Relaxed point defects in CuPrO2 (R-3m)

Each is one defect in a periodic cell, named by the atoms that it adds and removes. Nearby atoms may have rearranged, and its site needn't be the most stable one. Unless it was free, the lattice is the bulk crystal's, which may come from another functional.

Cu in place of one Pr atom (Cu13O24Pr11, charge -1, atomic moments summing to 1 μB), loosely relaxed in r2SCAN:
48
Lattice="-7.5905 2.1912 -5.6721 -1.8976 -7.6692 -5.6721 -9.4882 1.0956 5.6721" pbc="T T T"
O -9.48 -5.548 -9.593
Pr -9.516 -3.334 -8.559
O -11.373 -4.419 -7.585
O -15.241 -4.382 -7.496
O -7.635 -4.41 -7.541
O -9.483 -1.142 -7.481
Cu -11.543 -4.339 -5.801
Cu -7.459 -4.279 -5.757
Cu -15.295 -4.392 -5.688
Cu -3.823 -4.402 -5.652
Cu -9.461 -1.124 -5.676
Cu -13.259 -1.151 -5.625
Cu -5.704 -1.118 -5.642
O -11.733 -4.218 -4.048
O -7.271 -4.169 -4.003
O -15.203 -4.419 -3.889
O -3.806 -4.375 -3.857
O -9.458 -1.116 -3.876
O -17.048 -1.147 -3.834
O -13.298 -1.125 -3.827
O -5.686 -1.097 -3.836
Pr -13.222 -5.492 -2.896
Pr -5.758 -5.473 -2.896
Pr -11.335 -2.316 -2.837
Pr -7.612 -2.275 -2.769
Pr -15.16 -2.243 -2.793
Pr -3.825 -2.218 -2.805
Pr -13.261 1.013 -2.847
Pr -9.481 1.053 -2.819
Pr -5.696 1.055 -2.796
Cu -9.481 -6.406 -2.133
O -13.291 -3.35 -1.773
O -15.192 -0.029 -1.778
O -11.386 -0.026 -1.797
O -3.779 -0.013 -1.792
O -5.668 -3.333 -1.745
O -9.489 -3.147 -1.725
O -7.592 0.042 -1.691
Cu -9.473 -3.25 0.042
Cu -11.391 -0.037 0.005
Cu -3.788 -0.017 0.008
Cu -16.985 3.241 -0.041
Cu -7.585 0.149 0.117
O -11.391 -0.057 1.811
O -3.811 -0.05 1.809
O -7.583 -0.002 1.912
Pr -9.5 -1.166 2.801
O -9.425 1.09 3.825
